Relaxed structures from a DFT study of an O vacancy holding one H in amorphous In-Ga-Zn oxide (In:Ga:Zn = 5:1:6)

They can include metastable forms and reference structures, such as a clean host or a free molecule. Learned potentials proposed many of the starting structures, and made any amorphous part.

A periodic cell (Ga6In30O90Zn36), relaxed in r2SCAN:
162
Lattice="12.7773 0 0 0 12.7773 0 0 0 12.7773" pbc="T T T"
In 11.806 6.22 0.019
O 12.508 4.011 0.084
O 11.956 8.388 0.099
Zn 5.002 8.856 0.073
O 1.067 6.44 0.156
O 7.58 0.032 0.292
In 1.431 8.445 0.326
Zn 4.248 12.076 0.371
O 4.164 4.121 0.631
O 9.672 9.775 0.598
In 8.315 5.242 0.711
Zn 9.146 11.622 0.659
Zn 5.104 2.449 0.967
O 8.092 7.245 1.041
O 2.57 12.598 1.325
O 10.13 1.848 1.415
O 6.909 2.353 1.487
O 10.498 5.388 1.51
Zn 11.782 12.718 1.474
In 2.04 1.892 1.749
In 11.483 3.327 1.772
O 12.609 10.904 1.804
O 5.597 8.816 1.92
O 4.587 6.329 2.023
In 11.229 9.344 2.02
O 5.364 11.984 2.038
Zn 6.806 0.472 2.051
O 1.992 4.164 2.122
O 0.02 1.582 2.216
O 1.947 8.765 2.333
O 10.054 12.075 2.344
Ga 3.804 4.696 2.414
In 6.55 7.017 2.489
O 7.394 5.014 2.587
Zn 3.811 8.246 2.596
O 3.954 1.924 2.674
O 12.24 7.44 2.731
Zn 5.983 10.377 3.067
Zn 1.202 10.553 3.099
Zn 9.659 1.166 3.218
Zn 7.352 3.09 3.176
Ga 11.16 6.036 3.185
In 3.66 12.382 3.304
O 11.901 4.324 3.621
O 7.88 0.431 3.659
O 4.083 10.304 3.716
O 9.197 3.237 3.938
Zn 1.095 4.145 3.871
Zn 9.091 11.314 3.9
Zn 0.234 0.917 4.104
In 1.143 7.574 4.137
O 10.431 9.541 4.076
O 1.598 12.235 4.133
O 4.069 4.294 4.157
O 7.534 10.099 4.198
Zn 8.357 5.261 4.331
O 9.893 6.461 4.405
O 7.276 7.156 4.389
O 3.39 7.473 4.399
Zn 8.854 8.368 4.431
O 1.471 2.387 4.532
Ga 4.504 2.477 4.568
O 11.158 1.129 4.748
O 4.763 0.555 4.838
O 6.351 2.741 4.809
O 0.916 9.627 4.881
O 1.554 5.612 5.019
In 10.685 3.174 5.32
In 7.045 0.696 5.549
In 3.814 9.243 5.47
O 12.288 7.226 5.621
In 3.589 5.703 5.736
In 11.794 9.267 5.79
O 8.889 11.916 5.831
In 1.335 11.464 6.219
Ga 2.026 2.32 6.277
O 8.232 5.113 6.335
Zn 10.589 6.38 6.266
O 3.829 2.631 6.375
In 7.492 10.271 6.419
Zn 6.741 3.766 6.514
In 6.966 7.01 6.49
O 8.691 8.41 6.468
O 3.283 10.929 6.497
Zn 4.281 12.546 6.525
Zn 0.382 5.46 6.571
O 5.555 5.481 6.551
O 5.647 8.764 6.632
In 10.533 0.013 6.671
O 11.39 4.547 6.676
O 11.988 11.287 6.679
O 6.234 11.911 6.792
O 1.469 0.689 6.923
O 2.781 8.016 6.969
O 7.372 1.981 7.179
O 10.433 2.053 7.258
O 1.017 3.485 7.293
O 3.185 5.25 7.743
O 12.565 8.895 7.811
Ga 1.323 7.948 8.137
Zn 8.799 5.305 8.207
O 10.304 6.657 8.195
In 12.06 2.83 8.252
In 4.323 8.516 8.325
O 4.239 0.457 8.366
Zn 4.551 2.397 8.357
O 0.652 6.232 8.425
Zn 4.949 5.285 8.514
O 8.048 10.104 8.472
O 7.519 6.811 8.726
In 9.046 8.272 8.711
Zn 12.513 10.552 8.738
O 1.525 11.213 8.707
Zn 5.652 11.929 8.666
O 9.757 0.028 8.831
In 8.653 1.855 8.78
In 2.028 0.48 8.972
O 5.819 3.681 9.05
In 1.91 4.391 9.108
O 4.647 10.304 9.29
O 8.868 3.851 9.386
Zn 11.778 6.033 9.39
O 0.021 1.216 9.537
O 2.831 2.449 9.521
O 4.837 6.95 9.566
O 2.378 8.457 9.633
O 12.627 4 9.874
In 8.923 11.17 9.996
O 11.306 10.78 10.174
O 6.786 11.882 10.317
In 2.772 10.517 10.408
Zn 6.572 6.944 10.485
In 11.317 0.079 10.569
Zn 7.064 3.847 10.62
O 7.539 1.81 10.737
Zn 3.14 6.98 10.679
O 9.298 9.039 10.701
Zn 5.927 10.176 10.774
Zn 10.178 4.12 10.861
O 2.682 5.141 10.88
O 10.793 5.945 11.026
O 2.51 12.603 10.989
O 10.657 2.175 11.05
Zn 3.319 1.635 11.254
In 0.007 2.408 11.473
Ga 6.564 0.462 11.558
O 6.594 8.599 11.593
Zn 11 9.488 11.636
O 9.591 12.356 11.645
O 6.535 5.452 11.786
O 1.473 10.153 12.005
O 4.426 10.545 12.04
O 4.935 1.06 12.238
O 8.75 3.807 12.189
O 12.494 0.349 12.378
In 9.004 1.718 12.444
O 1.956 2.447 12.44
O 3.675 7.502 12.472
Zn 8.359 8.589 12.472
Zn 1.306 11.991 12.613
In 1.963 4.589 12.747
Zn 4.867 5.874 12.735

A periodic cell (Ga6HIn30O89Zn36, charge +1), relaxed in r2SCAN:
162
Lattice="12.7773 0 0 0 12.7773 0 0 0 12.7773" pbc="T T T"
In 11.861 6.197 0.011
O 12.022 8.359 0.006
O 12.543 4.007 0.087
Zn 4.818 5.898 0.068
Zn 5.055 8.874 0.064
O 1.115 6.421 0.168
O 7.614 0.062 0.259
In 1.538 8.416 0.304
Zn 4.308 12.095 0.385
O 9.733 9.786 0.459
Zn 9.174 11.611 0.549
O 4.158 4.105 0.72
In 8.358 5.279 0.668
Zn 5.107 2.43 1.032
O 8.112 7.279 1.036
O 2.618 12.584 1.327
Zn 11.769 12.699 1.437
O 10 2.011 1.47
O 6.908 2.294 1.543
O 10.501 5.387 1.469
In 2.037 1.867 1.736
O 12.591 10.921 1.7
In 11.524 3.314 1.755
In 11.296 9.268 1.843
O 5.568 8.789 1.932
Zn 6.936 0.428 2.099
O 4.532 6.333 2.11
O 5.425 12.017 2.07
O 0.013 1.561 2.176
O 1.937 4.136 2.158
O 10 12.165 2.241
O 1.924 8.842 2.322
Ga 3.729 4.707 2.476
O 7.441 5.024 2.538
In 6.543 6.993 2.464
Zn 3.757 8.263 2.631
O 3.909 1.94 2.742
O 12.27 7.394 2.759
Zn 1.231 10.643 2.959
Ga 11.143 6.011 3.146
Zn 5.984 10.357 3.052
Zn 9.643 1.178 3.232
Zn 7.348 3.147 3.163
In 3.708 12.4 3.316
O 11.879 4.301 3.608
O 10.264 9.431 3.67
O 4.099 10.318 3.717
Zn 9.093 11.222 3.735
O 7.934 0.317 3.833
Zn 1.089 4.242 3.93
O 9.124 3.235 4.048
Zn 0.247 0.959 4.072
O 1.639 12.312 4.063
O 7.526 10.067 4.172
O 3.851 4.35 4.25
In 0.983 7.756 4.297
Zn 8.812 8.261 4.324
Zn 8.408 5.226 4.356
O 9.943 6.434 4.427
O 7.249 7.075 4.378
O 3.253 7.563 4.45
Ga 4.371 2.548 4.611
O 11.164 1.07 4.676
O 1.347 2.475 4.661
O 6.231 2.816 4.747
O 0.66 9.856 4.731
O 4.678 0.597 4.934
O 1.356 5.753 5.131
In 10.748 3.154 5.281
In 6.796 0.822 5.519
In 3.939 9.273 5.492
In 11.382 9.703 5.476
O 9.659 11.136 5.737
In 3.465 5.835 5.803
O 12.142 7.804 5.852
In 1.37 11.432 6.081
Zn 10.717 6.557 6.277
In 7.648 10.207 6.349
Ga 1.97 2.363 6.375
O 3.79 2.651 6.449
Zn 6.656 3.83 6.444
O 8.165 5.097 6.355
O 8.717 8.297 6.419
In 6.973 6.954 6.5
O 3.312 10.945 6.474
O 11.351 4.612 6.64
O 5.459 5.509 6.57
O 5.687 8.728 6.646
Zn 3.959 12.762 6.624
Zn 0.411 5.297 6.741
O 6.55 11.922 6.745
In 10.615 12.73 6.66
O 1.81 0.595 6.907
O 12.164 11.265 6.865
O 2.795 8.031 7.014
O 10.455 1.97 7.099
O 7.22 2.065 7.187
O 0.886 3.405 7.433
O 3.087 5.234 7.785
Zn 8.95 5.229 8.144
O 10.376 6.687 8.227
H 0.093 8.875 8.212
Ga 1.419 7.931 8.263
O 4.356 0.446 8.448
Zn 4.615 2.367 8.445
In 11.753 2.978 8.371
In 4.386 8.504 8.357
O 8.041 10.028 8.431
Zn 4.89 5.243 8.514
O 0.62 6.273 8.483
Zn 5.745 11.873 8.513
O 9.714 0.022 8.732
In 8.591 1.843 8.705
In 9.019 8.2 8.713
Zn 12.658 10.496 8.733
O 7.588 6.655 8.768
O 1.63 11.187 8.798
In 1.976 0.472 9.039
O 9.606 3.673 9.052
O 5.784 3.705 9.214
In 1.884 4.317 9.192
O 4.723 10.311 9.261
O 12.732 1.249 9.5
O 2.84 2.406 9.543
Zn 11.768 6.047 9.485
O 4.885 6.909 9.561
O 2.507 8.433 9.705
In 8.941 11.142 9.908
O 12.63 4.031 9.962
O 11.354 10.754 10.078
O 6.84 11.887 10.257
In 2.884 10.539 10.448
In 11.328 0.06 10.547
Zn 6.6 6.886 10.499
O 9.318 9.023 10.647
O 7.545 1.839 10.677
Zn 3.229 6.924 10.713
Zn 6.01 10.183 10.736
Zn 6.823 3.805 10.859
Zn 10.19 4.092 10.897
O 2.742 5.097 10.916
O 2.53 12.617 11.033
O 10.738 5.938 11.088
O 10.685 2.163 11.191
Zn 3.364 1.619 11.278
Ga 6.595 0.45 11.502
In 0.028 2.376 11.493
O 9.583 12.34 11.542
O 6.614 8.581 11.562
Zn 11.025 9.472 11.555
O 6.458 5.484 11.896
O 8.601 3.84 12.05
O 1.557 10.137 12.009
O 4.53 10.581 12.035
O 4.994 1.083 12.241
O 12.511 0.319 12.355
O 1.979 2.431 12.446
Zn 8.387 8.585 12.425
In 8.989 1.746 12.452
O 3.682 7.538 12.511
Zn 1.316 11.953 12.626
In 1.977 4.561 12.774

A periodic cell (Ga6HIn30O89Zn36, charge +1), relaxed in HSE06:
162
Lattice="12.7773 0 0 0 12.7773 0 0 0 12.7773" pbc="T T T"
In 1.96 4.558 -0.001
O 12.012 8.354 0.012
O 12.541 3.998 0.083
Zn 4.818 5.863 0.07
Zn 5.055 8.856 0.069
O 1.105 6.418 0.167
O 7.644 0.112 0.252
In 1.528 8.407 0.313
Zn 4.322 12.093 0.387
O 9.726 9.782 0.464
Zn 9.187 11.619 0.538
O 4.136 4.089 0.725
In 8.381 5.263 0.688
Zn 5.094 2.418 1.038
O 8.079 7.249 1.006
O 2.628 12.588 1.328
Zn 11.79 12.682 1.442
O 9.979 2.074 1.486
O 10.52 5.414 1.457
O 6.873 2.298 1.59
In 2.034 1.858 1.724
O 12.584 10.902 1.713
In 11.539 3.321 1.751
In 11.293 9.265 1.84
O 5.559 8.764 1.947
Zn 6.942 0.432 2.105
O 4.55 6.299 2.125
O 5.433 12.015 2.072
O 0.018 1.565 2.167
O 1.93 4.129 2.153
O 10.001 12.19 2.227
O 1.941 8.832 2.309
Ga 3.718 4.689 2.478
O 7.467 5.025 2.543
In 6.549 6.975 2.462
Zn 3.756 8.218 2.64
O 3.878 1.933 2.756
O 12.274 7.411 2.779
Zn 1.247 10.631 2.946
Ga 11.152 6.02 3.139
Zn 5.974 10.34 3.058
Zn 9.649 1.193 3.234
Zn 7.353 3.156 3.191
In 3.72 12.403 3.314
O 11.875 4.307 3.588
O 10.271 9.446 3.663
O 4.103 10.335 3.742
Zn 9.103 11.238 3.734
O 7.94 0.335 3.845
Zn 1.084 4.245 3.928
O 1.643 12.32 4.048
Zn 0.245 0.975 4.064
O 9.122 3.258 4.099
O 7.534 10.088 4.176
O 3.829 4.339 4.253
In 0.972 7.761 4.314
Zn 8.81 8.279 4.333
Zn 8.43 5.243 4.37
O 9.957 6.453 4.418
O 7.25 7.084 4.364
O 3.232 7.573 4.469
Ga 4.365 2.541 4.619
O 11.16 1.081 4.674
O 1.303 2.49 4.693
O 0.663 9.859 4.718
O 6.217 2.813 4.767
O 4.684 0.59 4.931
O 1.352 5.76 5.131
In 10.761 3.151 5.291
In 6.796 0.824 5.522
In 3.928 9.278 5.501
In 11.394 9.723 5.453
O 9.683 11.147 5.736
In 3.456 5.834 5.797
O 12.137 7.838 5.851
In 1.363 11.447 6.04
Zn 10.74 6.561 6.269
In 7.665 10.23 6.341
Ga 1.953 2.348 6.387
O 3.769 2.621 6.442
O 8.142 5.126 6.366
O 8.673 8.313 6.417
Zn 6.668 3.83 6.452
In 6.953 6.97 6.479
O 3.277 10.938 6.469
O 11.364 4.619 6.623
O 5.441 5.534 6.552
O 5.659 8.726 6.649
Zn 3.945 12.751 6.617
O 6.556 11.924 6.742
In 10.629 12.731 6.664
Zn 0.436 5.273 6.753
O 12.179 11.274 6.845
O 1.795 0.583 6.918
O 2.796 8.033 7.031
O 10.515 1.962 7.101
O 7.279 2.057 7.167
O 0.883 3.39 7.453
O 3.067 5.199 7.763
Zn 8.945 5.247 8.144
O 10.358 6.713 8.214
H 0.086 8.862 8.205
Ga 1.424 7.93 8.274
O 4.356 0.435 8.437
Zn 4.583 2.36 8.434
In 11.772 2.957 8.388
In 4.38 8.505 8.361
O 8.081 10.055 8.411
Zn 4.878 5.252 8.489
O 0.621 6.276 8.485
Zn 5.744 11.866 8.516
O 9.718 0.034 8.723
In 8.609 1.846 8.703
In 8.995 8.211 8.702
Zn 12.665 10.498 8.721
O 7.581 6.674 8.771
O 1.633 11.184 8.843
In 1.977 0.454 9.045
O 9.613 3.673 9.04
O 5.774 3.7 9.167
In 1.886 4.303 9.2
O 4.719 10.299 9.269
O 12.736 1.23 9.522
O 2.829 2.389 9.544
Zn 11.756 6.068 9.456
O 4.867 6.907 9.547
O 2.503 8.429 9.714
In 8.956 11.151 9.895
O 12.641 4.003 9.964
O 11.36 10.761 10.073
O 6.849 11.891 10.267
Zn 6.579 6.888 10.499
In 2.884 10.525 10.46
In 11.337 0.05 10.561
O 9.312 9.031 10.631
O 7.559 1.857 10.666
Zn 3.228 6.917 10.721
Zn 6.802 3.801 10.832
Zn 5.997 10.2 10.753
Zn 10.191 4.088 10.889
O 2.713 5.09 10.921
O 2.544 12.606 11.035
O 10.765 5.93 11.075
O 10.692 2.153 11.201
Zn 3.357 1.607 11.285
Ga 6.62 0.468 11.496
In 0.027 2.368 11.495
O 9.588 12.329 11.526
O 6.608 8.586 11.558
Zn 11.011 9.472 11.551
O 6.44 5.458 11.866
O 1.573 10.12 12.024
O 4.522 10.567 12.046
O 8.617 3.846 12.063
O 5.01 1.081 12.231
O 12.517 0.311 12.356
O 1.97 2.429 12.449
Zn 8.381 8.581 12.419
In 9.008 1.768 12.458
O 3.69 7.509 12.521
Zn 1.335 11.95 12.612
In 11.863 6.199 12.771

A periodic cell (Ga6In30O90Zn36), relaxed in HSE06:
162
Lattice="12.7773 0 0 0 12.7773 0 0 0 12.7773" pbc="T T T"
O 12.516 4.019 0.086
O 1.061 6.492 0.109
O 11.879 8.381 0.123
Zn 5.021 8.795 0.067
O 7.623 0.121 0.29
In 1.262 8.511 0.39
Zn 4.264 12.058 0.362
O 4.158 4.084 0.642
O 9.613 9.76 0.635
Zn 9.142 11.629 0.66
In 8.407 5.178 0.821
Zn 5.093 2.414 0.991
O 8.004 7.158 0.967
O 2.582 12.6 1.313
O 10.145 1.878 1.43
O 10.533 5.418 1.516
Zn 11.796 12.697 1.478
O 6.856 2.368 1.604
In 2.038 1.887 1.721
In 11.513 3.33 1.774
O 12.596 10.858 1.81
O 5.572 8.776 1.938
O 5.384 11.985 2.021
Zn 6.823 0.477 2.073
O 1.985 4.168 2.099
O 4.603 6.277 2.073
In 11.173 9.361 2.053
O 0.035 1.58 2.202
O 1.949 8.76 2.324
O 10.059 12.082 2.339
Ga 3.801 4.662 2.416
In 6.545 6.982 2.49
O 7.431 5.007 2.642
Zn 3.789 8.137 2.556
O 3.909 1.904 2.694
O 12.234 7.468 2.744
Zn 5.953 10.35 3.064
Zn 1.222 10.563 3.093
Zn 9.665 1.192 3.227
Ga 11.176 6.049 3.201
Zn 7.333 3.095 3.282
In 3.683 12.405 3.288
O 11.904 4.332 3.6
O 7.897 0.443 3.688
O 4.071 10.352 3.734
Zn 1.103 4.157 3.858
Zn 9.077 11.339 3.91
O 9.201 3.234 4.001
Zn 0.225 0.93 4.09
In 1.123 7.601 4.149
O 10.428 9.552 4.092
O 1.602 12.257 4.116
O 4.016 4.26 4.165
O 7.523 10.126 4.201
Zn 8.365 5.267 4.396
O 9.9 6.468 4.408
O 7.28 7.183 4.371
O 3.339 7.505 4.399
Zn 8.841 8.392 4.445
O 1.407 2.408 4.561
Ga 4.501 2.466 4.599
O 4.786 0.548 4.825
O 11.154 1.133 4.758
O 6.328 2.751 4.918
O 0.913 9.652 4.872
O 1.527 5.633 5.006
In 10.706 3.164 5.346
In 3.8 9.264 5.456
In 7.069 0.703 5.572
O 12.29 7.273 5.618
In 3.553 5.729 5.702
In 11.812 9.297 5.792
O 8.908 11.91 5.848
In 1.328 11.496 6.177
Ga 1.978 2.305 6.282
Zn 10.62 6.404 6.261
O 3.777 2.565 6.364
O 8.153 5.127 6.37
In 7.485 10.29 6.413
O 5.481 5.607 6.493
In 6.938 7.045 6.465
O 8.645 8.432 6.472
O 3.248 10.935 6.494
Zn 4.296 12.523 6.508
Zn 0.393 5.429 6.582
O 5.627 8.814 6.618
In 10.541 0.009 6.671
Zn 6.733 3.732 6.686
O 11.377 4.574 6.651
O 12.003 11.299 6.665
O 6.243 11.925 6.799
O 1.429 0.683 6.955
O 2.787 8.027 6.975
O 7.528 1.922 7.178
O 10.513 2.036 7.283
O 0.991 3.471 7.308
O 3.139 5.174 7.689
O 12.585 8.906 7.805
Ga 1.333 7.953 8.138
Zn 8.799 5.345 8.201
O 10.29 6.705 8.186
Zn 4.486 2.399 8.29
In 12.114 2.757 8.305
In 4.32 8.547 8.309
O 4.237 0.444 8.356
Zn 4.912 5.335 8.418
O 0.655 6.238 8.421
O 8.073 10.143 8.459
O 5.875 3.69 8.74
O 7.505 6.84 8.707
In 9.007 8.294 8.7
Zn 5.657 11.932 8.679
O 9.808 0.021 8.848
In 8.739 1.85 8.801
Zn 12.543 10.543 8.754
O 1.546 11.208 8.769
In 2.066 0.451 8.981
In 1.906 4.386 9.114
O 4.646 10.307 9.302
O 8.865 3.866 9.376
Zn 11.77 6.068 9.355
O 2.848 2.443 9.517
O 4.809 6.954 9.504
O 0.065 1.184 9.588
O 2.378 8.455 9.64
O 12.652 3.969 9.883
In 8.934 11.181 9.991
O 11.327 10.776 10.188
O 6.796 11.897 10.343
In 2.775 10.493 10.43
Zn 7.031 3.839 10.454
Zn 6.532 6.94 10.456
In 11.343 0.057 10.586
O 7.553 1.849 10.717
Zn 3.147 6.982 10.69
O 9.283 9.057 10.687
Zn 5.915 10.195 10.796
Zn 10.16 4.135 10.863
O 2.666 5.13 10.879
O 10.668 2.162 11.014
O 10.826 5.945 11.007
O 2.551 12.592 11.002
Zn 3.317 1.637 11.264
In 0.009 2.41 11.481
Ga 6.595 0.502 11.555
O 6.503 5.346 11.606
O 6.598 8.596 11.56
Zn 10.96 9.492 11.638
O 9.606 12.345 11.643
O 1.458 10.151 12.013
O 4.41 10.497 12.058
O 4.956 1.062 12.232
O 8.853 3.797 12.275
O 12.498 0.353 12.387
In 9.058 1.724 12.436
O 1.949 2.465 12.435
O 3.817 7.362 12.45
Zn 8.34 8.559 12.464
Zn 1.333 12.012 12.585
In 1.957 4.621 12.748
Zn 4.917 5.748 12.657
In 11.811 6.207 12.774

A periodic cell (Ga6In30O90Zn36), relaxed in r2SCAN:
162
Lattice="12.7773 0 0 0 12.7773 0 0 0 12.7773" pbc="T T T"
Zn 4.806 5.918 0.012
In 11.835 6.237 0.044
O 12.544 4.019 0.092
O 11.99 8.4 0.088
Zn 5.018 8.882 0.067
O 1.094 6.441 0.184
O 7.588 0.045 0.275
In 1.477 8.447 0.315
Zn 4.279 12.085 0.374
O 9.694 9.774 0.591
Zn 9.166 11.624 0.621
O 4.154 4.118 0.655
In 8.341 5.246 0.697
Zn 5.096 2.447 0.986
O 8.116 7.251 1.04
O 2.595 12.593 1.319
O 6.918 2.355 1.45
O 9.986 2.013 1.485
O 10.492 5.373 1.488
Zn 11.846 12.636 1.476
In 2.048 1.881 1.739
In 11.521 3.307 1.753
O 12.633 10.853 1.834
O 5.604 8.801 1.916
Zn 6.825 0.472 2.041
O 4.569 6.327 2.041
In 11.242 9.307 2.014
O 5.384 11.984 2.046
O 1.985 4.143 2.136
O 0.021 1.552 2.186
O 1.957 8.743 2.338
O 10.072 12.089 2.3
Ga 3.792 4.687 2.439
O 7.394 5.006 2.549
In 6.562 7 2.48
Zn 3.819 8.23 2.602
O 3.951 1.918 2.687
O 12.241 7.403 2.712
Zn 7.376 3.078 3.15
Zn 5.995 10.361 3.064
Zn 1.239 10.521 3.115
Zn 9.681 1.126 3.2
Ga 11.143 6.014 3.175
In 3.675 12.375 3.31
O 11.894 4.307 3.606
O 7.891 0.436 3.655
O 4.098 10.294 3.719
Zn 1.092 4.138 3.884
Zn 9.119 11.291 3.882
O 9.127 3.326 4.043
Zn 0.252 0.887 4.084
In 1.146 7.548 4.133
O 10.438 9.538 4.065
O 1.619 12.216 4.132
O 4.057 4.293 4.181
O 7.552 10.079 4.183
Zn 8.377 5.245 4.333
O 9.889 6.483 4.388
O 7.267 7.119 4.392
O 3.392 7.452 4.402
Zn 8.848 8.353 4.428
O 11.156 1.095 4.644
O 1.428 2.385 4.567
Ga 4.48 2.473 4.594
O 6.336 2.728 4.781
O 4.749 0.553 4.86
O 0.952 9.601 4.891
O 1.55 5.595 5.043
In 10.727 3.133 5.274
In 7.037 0.699 5.543
In 3.826 9.219 5.467
O 12.289 7.222 5.61
In 3.581 5.697 5.774
In 11.814 9.258 5.78
O 8.9 11.891 5.813
In 1.36 11.438 6.233
Ga 1.972 2.341 6.32
Zn 10.581 6.389 6.258
O 3.791 2.64 6.394
Zn 6.775 3.787 6.426
O 8.241 5.146 6.376
In 7.5 10.259 6.414
In 6.982 6.981 6.506
O 8.685 8.389 6.473
O 3.308 10.893 6.518
Zn 4.256 12.55 6.547
O 11.365 4.559 6.629
Zn 0.368 5.439 6.588
O 5.557 5.455 6.581
O 5.668 8.741 6.633
In 10.56 12.756 6.632
O 12.008 11.267 6.655
O 6.246 11.909 6.78
O 1.532 0.657 6.913
O 2.817 7.959 6.969
O 10.47 1.983 7.121
O 7.325 2.014 7.184
O 0.925 3.46 7.35
O 3.189 5.197 7.773
O 12.614 8.902 7.796
Ga 1.35 7.932 8.131
Zn 8.894 5.253 8.235
O 10.35 6.689 8.198
In 11.825 3 8.311
In 4.343 8.516 8.324
O 4.246 0.464 8.381
Zn 4.548 2.405 8.364
O 0.651 6.232 8.436
Zn 4.956 5.258 8.541
O 8.042 10.078 8.474
In 8.651 1.858 8.74
In 9.043 8.246 8.725
O 1.522 11.23 8.709
Zn 5.659 11.941 8.654
O 9.758 0.044 8.818
O 7.584 6.71 8.792
Zn 12.524 10.537 8.751
In 1.967 0.515 8.979
O 9.6 3.703 9.083
In 1.874 4.37 9.124
O 5.803 3.671 9.189
O 4.668 10.306 9.282
Zn 11.788 6.08 9.437
O 12.735 1.278 9.539
O 2.825 2.447 9.528
O 4.861 6.948 9.562
O 2.406 8.461 9.619
O 12.625 4.04 9.939
In 8.944 11.168 9.968
O 11.311 10.793 10.171
O 6.806 11.891 10.293
In 2.796 10.534 10.386
Zn 6.581 6.927 10.509
In 11.309 0.102 10.586
O 7.548 1.84 10.705
Zn 3.158 6.976 10.67
O 9.311 9.04 10.699
Zn 6.833 3.805 10.843
Zn 5.959 10.179 10.756
Zn 10.241 4.116 10.905
O 2.693 5.142 10.885
O 2.512 12.615 10.973
O 10.789 5.973 11.069
Zn 3.344 1.63 11.242
O 10.686 2.18 11.24
Ga 6.585 0.463 11.529
In 0.039 2.401 11.478
O 6.606 8.601 11.59
Zn 11.012 9.493 11.632
O 9.575 12.356 11.619
O 6.451 5.486 11.86
O 8.625 3.866 12.036
O 1.513 10.154 11.993
O 4.464 10.572 12.026
O 4.962 1.074 12.223
O 12.514 0.31 12.389
O 1.979 2.438 12.438
In 8.966 1.767 12.476
O 3.652 7.556 12.471
Zn 8.377 8.588 12.466
Zn 1.345 11.991 12.589
In 1.971 4.584 12.751

A periodic cell (Ga6HIn30O89Zn36, net moment 1 μB), relaxed in r2SCAN:
162
Lattice="12.7773 0 0 0 12.7773 0 0 0 12.7773" pbc="T T T"
In 1.902 4.67 0.003
In 11.763 6.222 0.006
O 1.037 6.573 0.04
O 12.449 4.032 0.113
Zn 5.043 8.737 0.068
O 11.783 8.411 0.188
O 7.613 0.077 0.263
Zn 4.253 12.046 0.348
In 1.107 8.601 0.514
O 9.515 9.729 0.575
Zn 9.075 11.583 0.631
O 4.275 4.112 0.702
In 8.298 5.16 0.706
O 7.87 7.133 0.883
Zn 5.111 2.391 1.052
O 10.294 1.516 1.337
O 2.585 12.627 1.29
Zn 11.772 0.015 1.4
O 10.463 5.534 1.539
O 6.918 2.366 1.57
In 2.016 1.925 1.72
In 11.196 3.361 1.723
O 12.601 10.939 1.72
O 5.556 8.816 1.935
O 5.387 11.998 2.004
Zn 6.842 0.475 2.053
O 2.01 4.207 2.094
In 11.047 9.56 2.063
O 0.016 1.635 2.189
O 4.472 6.396 2.326
O 10.038 11.827 2.342
Ga 3.809 4.722 2.43
O 1.913 8.861 2.398
In 6.463 6.974 2.457
O 7.444 5.003 2.638
O 3.916 1.899 2.693
Zn 3.756 8.275 2.665
O 12.23 7.556 2.847
Zn 5.94 10.376 3.049
Zn 1.154 10.63 3.086
Zn 9.739 1.024 3.21
Zn 7.464 3.087 3.247
Ga 11.169 6.107 3.182
In 3.684 12.421 3.274
O 11.881 4.365 3.535
O 7.917 0.393 3.664
O 9.428 3.054 3.666
O 4.064 10.351 3.747
Zn 1.047 4.206 3.814
Zn 8.973 11.307 3.926
Zn 0.23 0.963 4.04
O 10.3 9.55 4.088
O 1.613 12.306 4.073
O 4.02 4.24 4.174
O 7.436 10.109 4.239
In 1.063 7.706 4.285
Zn 8.3 5.398 4.376
O 7.23 7.165 4.355
Zn 8.748 8.391 4.429
O 9.937 6.468 4.474
O 3.261 7.606 4.52
O 1.355 2.469 4.575
Ga 4.561 2.474 4.577
O 4.842 0.564 4.804
O 11.181 1.048 4.769
O 6.414 2.75 4.872
O 0.691 9.782 4.88
O 1.483 5.662 5.005
In 10.771 3.164 5.229
In 3.827 9.341 5.548
In 7.098 0.683 5.574
In 3.546 5.744 5.646
In 11.547 9.383 5.815
O 12.37 7.444 5.91
O 8.897 11.884 5.868
In 1.295 11.539 6.117
Ga 1.999 2.337 6.269
O 8.18 5.058 6.321
Zn 10.725 6.376 6.273
O 3.814 2.559 6.358
O 8.556 8.405 6.432
In 7.425 10.273 6.448
O 5.482 5.556 6.469
In 6.917 7.023 6.497
O 3.226 11.048 6.483
Zn 4.288 12.617 6.499
O 11.47 4.532 6.595
Zn 6.752 3.7 6.66
Zn 0.487 5.462 6.666
O 5.606 8.797 6.673
In 10.553 12.775 6.684
O 12.057 11.306 6.803
O 6.209 11.936 6.801
O 1.443 0.714 6.947
O 2.728 8.194 7.088
O 7.535 1.91 7.21
O 10.499 2.055 7.253
O 1.061 3.513 7.344
H 10.832 9.233 7.588
O 3.09 5.299 7.676
Zn 8.829 5.318 8.165
O 10.341 6.6 8.177
Zn 4.481 2.366 8.293
In 12.121 2.798 8.261
Ga 1.339 8.062 8.303
O 4.224 0.435 8.376
Zn 4.88 5.322 8.376
In 4.347 8.502 8.402
O 0.643 6.339 8.498
O 7.958 10.096 8.49
In 9.142 8.323 8.585
O 5.844 3.68 8.697
O 7.581 6.835 8.673
Zn 12.556 10.335 8.66
Zn 5.648 11.919 8.674
In 8.827 1.845 8.809
O 1.507 11.131 8.815
O 9.826 12.742 8.822
In 2.055 0.418 8.976
In 1.947 4.394 9.151
O 4.642 10.319 9.315
O 8.847 3.881 9.408
Zn 11.773 6.005 9.424
O 0.089 1.214 9.544
O 2.865 2.45 9.519
O 4.874 6.866 9.551
O 2.472 8.424 9.79
O 12.649 4.02 9.877
In 8.907 11.14 9.973
O 11.386 10.68 10.127
Zn 6.986 3.782 10.301
O 6.782 11.918 10.339
Zn 6.647 6.926 10.411
In 2.781 10.488 10.489
In 11.409 12.757 10.492
O 9.296 9.02 10.64
O 7.57 1.875 10.755
O 10.631 2.12 10.841
Zn 3.185 6.949 10.785
Zn 5.929 10.196 10.793
Zn 10.146 4.112 10.898
O 2.754 5.084 10.931
O 10.742 5.95 11.025
O 2.56 12.601 11.006
Zn 3.302 1.657 11.275
In 12.752 2.426 11.478
O 6.589 8.568 11.501
Ga 6.563 0.519 11.553
O 6.742 5.233 11.594
Zn 10.946 9.466 11.609
O 9.661 12.284 11.614
O 1.432 10.172 12.055
O 4.42 10.457 12.082
O 4.938 1.079 12.25
O 12.517 0.38 12.304
In 9.117 1.607 12.37
O 1.944 2.516 12.427
Zn 8.318 8.526 12.399
Zn 5.027 5.566 12.455
O 4.029 7.176 12.472
O 9.339 3.682 12.644
Zn 1.317 12.024 12.615
